Relaxed structures from a DFT study of AlH3(NMe3) adsorbed on bare NiSi(010), in the setting Pnma, whose b is the shortest axis

They can include metastable forms and reference structures, such as a clean host or a free molecule. Learned potentials proposed many of the starting structures, and made any amorphous part.

A slab (1 Al, 3 C, 12 H, 1 N, 40 Ni and 40 Si atoms), relaxed in vdW-DF2 with the first 32 atoms held:
97
Lattice="10.5823 0 0 0 11.5342 0 0 0 29.1088" pbc="T T F"
Si 4.347 0.486 5.198
Si 9.638 0.486 5.198
Si 1.701 2.396 5.198
Si 6.992 2.396 5.198
Ni 5.248 3.97 5.198
Ni 10.54 3.97 5.198
Ni 2.602 4.68 5.198
Ni 7.894 4.68 5.198
Si 4.347 6.254 5.198
Si 9.638 6.254 5.198
Si 1.701 8.164 5.198
Si 6.992 8.164 5.198
Ni 5.248 9.738 5.198
Ni 10.54 9.738 5.198
Ni 2.602 10.447 5.198
Ni 7.894 10.447 5.198
Ni 2.688 1.087 6.938
Ni 7.98 1.087 6.938
Ni 0.043 1.796 6.938
Ni 5.334 1.796 6.938
Si 3.59 3.37 6.938
Si 8.881 3.37 6.938
Si 0.944 5.28 6.938
Si 6.236 5.28 6.938
Ni 2.688 6.854 6.938
Ni 7.98 6.854 6.938
Ni 0.043 7.564 6.938
Ni 5.334 7.564 6.938
Si 3.59 9.138 6.938
Si 8.881 9.138 6.938
Si 0.944 11.048 6.938
Si 6.236 11.048 6.938
Si 9.598 0.491 8.615
Si 4.323 6.222 8.649
Si 9.601 6.2 8.615
Si 1.657 8.207 8.636
Si 6.942 8.204 8.623
Si 4.288 0.478 8.651
Si 1.681 2.382 8.678
Si 6.962 2.39 8.665
Ni 5.25 3.98 8.657
Ni 10.552 3.989 8.665
Ni 2.616 4.627 8.674
Ni 7.888 4.619 8.659
Ni 5.227 9.777 8.662
Ni 10.555 9.805 8.723
Ni 2.603 10.416 8.665
Ni 7.895 10.442 8.672
Ni 0.024 1.797 10.348
Ni 2.66 6.909 10.332
Ni 7.932 6.871 10.265
Ni 0 7.511 10.297
Si 8.924 9.05 10.325
Ni 5.303 1.72 10.401
Si 3.62 3.329 10.426
Si 8.884 3.327 10.413
Si 0.95 5.347 10.363
Si 6.243 5.314 10.369
Ni 5.312 7.496 10.385
Si 6.244 11.067 10.385
Ni 2.684 1.118 10.468
Ni 7.926 1.149 10.463
Si 3.62 9.114 10.458
Si 1.032 11.031 10.525
Si 9.662 0.183 11.792
Ni 7.897 10.35 11.844
Ni 5.223 4.023 11.932
Ni 10.474 4.101 11.911
Ni 2.57 4.726 11.895
Ni 7.85 4.68 11.913
Si 1.575 8.204 11.948
Ni 5.337 9.682 11.938
Si 1.631 2.618 12.023
Si 4.421 0.281 12.11
Si 6.945 2.536 12.143
Si 4.337 6.172 12.082
Si 9.533 6.243 12.172
Si 7.166 8.183 12.173
Ni 2.59 10.303 12.181
Ni 9.901 8.509 12.621
H 10.334 0.386 13.255
Al 0.614 10.385 13.656
H 2.293 10.633 13.784
H 10.147 9.086 14.109
H 0.672 1.612 15.163
H 9.095 0.466 15.348
H 2.171 0.751 15.555
N 0.413 11.085 15.651
C 1.122 0.87 15.822
H 9.025 10.302 15.861
C 9.54 11.251 16.003
H 2.088 9.942 16.294
H 0.522 9.11 16.437
C 1.038 10.062 16.56
H 1.04 1.204 16.86
H 9.442 0.039 17.044
H 0.96 10.388 17.602

A slab (1 Al, 3 C, 12 H, 1 N, 40 Ni and 40 Si atoms), relaxed in rev-vdW-DF2 with the first 32 atoms held:
97
Lattice="10.2708 0 0 0 11.1947 0 0 0 28.252" pbc="T T F"
Si 4.219 0.472 5.045
Si 9.354 0.472 5.045
Si 1.651 2.326 5.045
Si 6.787 2.326 5.045
Ni 5.093 3.853 5.045
Ni 10.229 3.853 5.045
Ni 2.526 4.543 5.045
Ni 7.661 4.543 5.045
Si 4.219 6.07 5.045
Si 9.354 6.07 5.045
Si 1.651 7.924 5.045
Si 6.787 7.924 5.045
Ni 5.093 9.451 5.045
Ni 10.229 9.451 5.045
Ni 2.526 10.139 5.045
Ni 7.661 10.139 5.045
Ni 2.609 1.055 6.734
Ni 7.745 1.055 6.734
Ni 0.041 1.744 6.734
Ni 5.177 1.744 6.734
Si 3.484 3.271 6.734
Si 8.62 3.271 6.734
Si 0.916 5.125 6.734
Si 6.052 5.125 6.734
Ni 2.609 6.652 6.734
Ni 7.745 6.652 6.734
Ni 0.041 7.341 6.734
Ni 5.177 7.341 6.734
Si 3.484 8.869 6.734
Si 8.62 8.869 6.734
Si 0.916 10.723 6.734
Si 6.052 10.723 6.734
Si 4.199 5.93 8.297
Si 9.344 5.923 8.282
Si 1.644 8.074 8.288
Si 6.77 8.057 8.284
Ni 5.067 3.769 8.447
Ni 10.208 3.77 8.431
Ni 7.625 4.46 8.4
Ni 5.063 9.533 8.412
Ni 2.51 10.226 8.436
Ni 7.643 10.222 8.444
Si 4.212 0.56 8.484
Si 9.331 0.576 8.489
Si 1.622 2.243 8.469
Si 6.757 2.236 8.483
Ni 2.483 4.443 8.458
Ni 10.2 9.564 8.463
Ni 0.037 7.322 9.746
Ni 2.591 6.675 9.775
Ni 7.739 6.663 9.753
Ni 5.178 7.307 9.785
Si 0.865 5.175 10.041
Si 6.051 5.166 10.014
Si 3.479 8.798 9.999
Si 8.586 8.78 9.992
Ni 2.598 1.088 10.23
Si 3.505 3.296 10.246
Si 8.631 3.363 10.209
Si 6.091 10.654 10.227
Ni 7.727 1.101 10.275
Ni 0.02 1.73 10.312
Ni 5.155 1.679 10.328
Si 0.946 10.697 10.264
Ni 2.498 4.878 11.58
Ni 7.638 4.915 11.635
Ni 5.074 9.077 11.619
Ni 10.186 9.076 11.599
Ni 5.031 4.146 11.689
Si 4.289 6.366 11.707
Si 9.441 6.394 11.668
Si 1.75 7.624 11.71
Si 6.865 7.552 11.724
Ni 2.475 9.835 11.677
Ni 7.584 9.783 11.691
Si 4.194 0.068 11.758
Si 9.279 0.074 11.757
Si 6.714 2.648 11.837
Si 1.661 2.666 11.835
Ni 10.181 4.128 11.84
Al 8.833 2.588 13.013
H 9.535 0.876 13.148
H 1.967 2.015 13.165
H 10.141 3.769 13.382
H 6.64 1.493 14.778
H 6.965 3.895 14.934
H 8.024 0.385 14.995
N 8.51 2.449 15.057
C 7.575 1.329 15.332
H 8.592 4.557 15.26
H 10.241 1.287 15.433
C 7.901 3.734 15.487
H 0.207 3.054 15.553
C 9.789 2.228 15.775
H 7.365 1.271 16.413
H 7.694 3.709 16.57
H 9.609 2.175 16.861

A slab (1 Al, 3 C, 12 H, 1 N, 40 Ni and 40 Si atoms), relaxed in vdW-DF2 with the first 32 atoms held:
97
Lattice="10.5823 0 0 0 11.5342 0 0 0 29.1088" pbc="T T F"
Si 4.347 0.486 5.198
Si 9.638 0.486 5.198
Si 1.701 2.396 5.198
Si 6.992 2.396 5.198
Ni 5.248 3.97 5.198
Ni 10.54 3.97 5.198
Ni 2.602 4.68 5.198
Ni 7.894 4.68 5.198
Si 4.347 6.254 5.198
Si 9.638 6.254 5.198
Si 1.701 8.164 5.198
Si 6.992 8.164 5.198
Ni 5.248 9.738 5.198
Ni 10.54 9.738 5.198
Ni 2.602 10.447 5.198
Ni 7.894 10.447 5.198
Ni 2.688 1.087 6.938
Ni 7.98 1.087 6.938
Ni 0.043 1.796 6.938
Ni 5.334 1.796 6.938
Si 3.59 3.37 6.938
Si 8.881 3.37 6.938
Si 0.944 5.28 6.938
Si 6.236 5.28 6.938
Ni 2.688 6.854 6.938
Ni 7.98 6.854 6.938
Ni 0.043 7.564 6.938
Ni 5.334 7.564 6.938
Si 3.59 9.138 6.938
Si 8.881 9.138 6.938
Si 0.944 11.048 6.938
Si 6.236 11.048 6.938
Si 4.328 0.474 8.645
Si 1.662 2.402 8.644
Si 4.296 6.209 8.632
Si 9.609 6.206 8.617
Si 1.674 8.212 8.63
Si 6.952 8.201 8.613
Ni 5.248 9.773 8.649
Si 9.614 0.5 8.674
Si 6.97 2.401 8.66
Ni 5.247 3.977 8.656
Ni 10.548 3.981 8.657
Ni 2.585 4.625 8.707
Ni 7.898 4.636 8.668
Ni 10.542 9.803 8.706
Ni 2.612 10.433 8.653
Ni 7.901 10.444 8.665
Ni 2.633 6.902 10.343
Ni 7.94 6.88 10.285
Ni 0.002 7.541 10.293
Ni 5.304 7.498 10.329
Si 8.857 9.057 10.341
Ni 2.692 1.134 10.363
Ni 7.965 1.162 10.442
Ni 5.313 1.731 10.408
Si 3.612 3.299 10.417
Si 8.957 3.346 10.397
Si 0.878 5.343 10.409
Si 6.242 5.313 10.363
Si 3.608 9.066 10.36
Si 1.006 11.105 10.432
Si 6.266 11.089 10.388
Ni 0.052 1.752 10.484
Ni 2.564 4.706 11.821
Ni 5.209 4.033 11.911
Ni 7.892 4.681 11.883
Ni 5.255 9.699 11.877
Ni 10.495 9.727 11.862
Ni 7.844 10.344 11.887
Ni 2.602 10.363 11.913
Si 4.311 6.175 12.042
Si 4.351 0.286 12.065
Si 9.554 0.318 12.07
Si 1.679 2.572 12.1
Si 9.564 6.293 12.052
Si 1.667 8.246 12.06
Si 7.002 8.193 12.078
Si 6.853 2.473 12.156
Ni 10.499 4.11 12.153
H 1.922 1.871 13.402
H 9.539 1.198 13.452
Al 8.865 2.915 13.492
H 10.463 3.581 13.695
H 6.366 2.775 15.347
H 7.44 4.973 15.254
N 8.461 3.12 15.532
H 9.185 5.127 15.547
H 7.325 1.32 15.669
C 8.281 4.59 15.832
C 7.206 2.375 15.912
H 9.755 1.526 16.101
H 10.526 3.124 16.054
C 9.622 2.583 16.329
H 8.089 4.728 16.9
H 7.022 2.489 16.985
H 9.426 2.705 17.398

A slab (40 Ni and 40 Si atoms), relaxed in vdW-DF2 with the first 32 atoms held:
80
Lattice="10.5823 0 0 0 11.5342 0 0 0 29.1088" pbc="T T F"
Si 4.347 0.486 5.198
Si 9.638 0.486 5.198
Si 1.701 2.396 5.198
Si 6.992 2.396 5.198
Ni 5.248 3.97 5.198
Ni 10.54 3.97 5.198
Ni 2.602 4.68 5.198
Ni 7.894 4.68 5.198
Si 4.347 6.254 5.198
Si 9.638 6.254 5.198
Si 1.701 8.164 5.198
Si 6.992 8.164 5.198
Ni 5.248 9.738 5.198
Ni 10.54 9.738 5.198
Ni 2.602 10.447 5.198
Ni 7.894 10.447 5.198
Ni 2.688 1.087 6.938
Ni 7.98 1.087 6.938
Ni 0.043 1.796 6.938
Ni 5.334 1.796 6.938
Si 3.59 3.37 6.938
Si 8.881 3.37 6.938
Si 0.944 5.28 6.938
Si 6.236 5.28 6.938
Ni 2.688 6.854 6.938
Ni 7.98 6.854 6.938
Ni 0.043 7.564 6.938
Ni 5.334 7.564 6.938
Si 3.59 9.138 6.938
Si 8.881 9.138 6.938
Si 0.944 11.048 6.938
Si 6.236 11.048 6.938
Si 4.305 0.449 8.638
Si 9.598 0.47 8.632
Si 1.657 2.421 8.63
Ni 2.615 4.629 8.642
Si 4.32 6.241 8.648
Si 9.581 6.216 8.618
Ni 10.552 9.767 8.649
Ni 7.875 10.441 8.647
Si 6.947 2.397 8.662
Ni 5.26 4.008 8.677
Ni 10.544 4.014 8.694
Ni 7.888 4.641 8.663
Si 1.686 8.186 8.662
Si 6.943 8.19 8.667
Ni 5.224 9.765 8.69
Ni 2.598 10.403 8.68
Ni 0.023 7.497 10.22
Ni 2.633 1.111 10.316
Ni 2.731 6.861 10.294
Si 8.963 9.139 10.281
Ni 7.926 1.112 10.411
Ni 0.019 1.74 10.366
Ni 5.289 1.716 10.394
Si 3.601 3.293 10.365
Si 8.887 3.299 10.368
Si 0.978 5.387 10.415
Si 6.265 5.364 10.401
Ni 7.951 6.922 10.386
Ni 5.303 7.542 10.433
Si 0.893 11.05 10.405
Si 6.229 11.066 10.412
Si 3.473 9.043 10.499
Ni 5.233 3.995 11.867
Ni 10.522 3.974 11.862
Ni 2.583 4.63 11.878
Ni 7.886 4.638 11.891
Ni 5.136 9.78 11.924
Ni 7.918 10.447 11.872
Si 1.71 2.491 12.024
Si 4.279 6.117 12.025
Ni 2.47 10.447 11.972
Si 4.234 0.381 12.089
Si 9.603 0.481 12.093
Si 6.958 2.51 12.084
Si 9.69 6.108 12.112
Si 6.874 8.318 12.154
Ni 9.178 8.27 12.41
Si 0.214 9.907 12.621
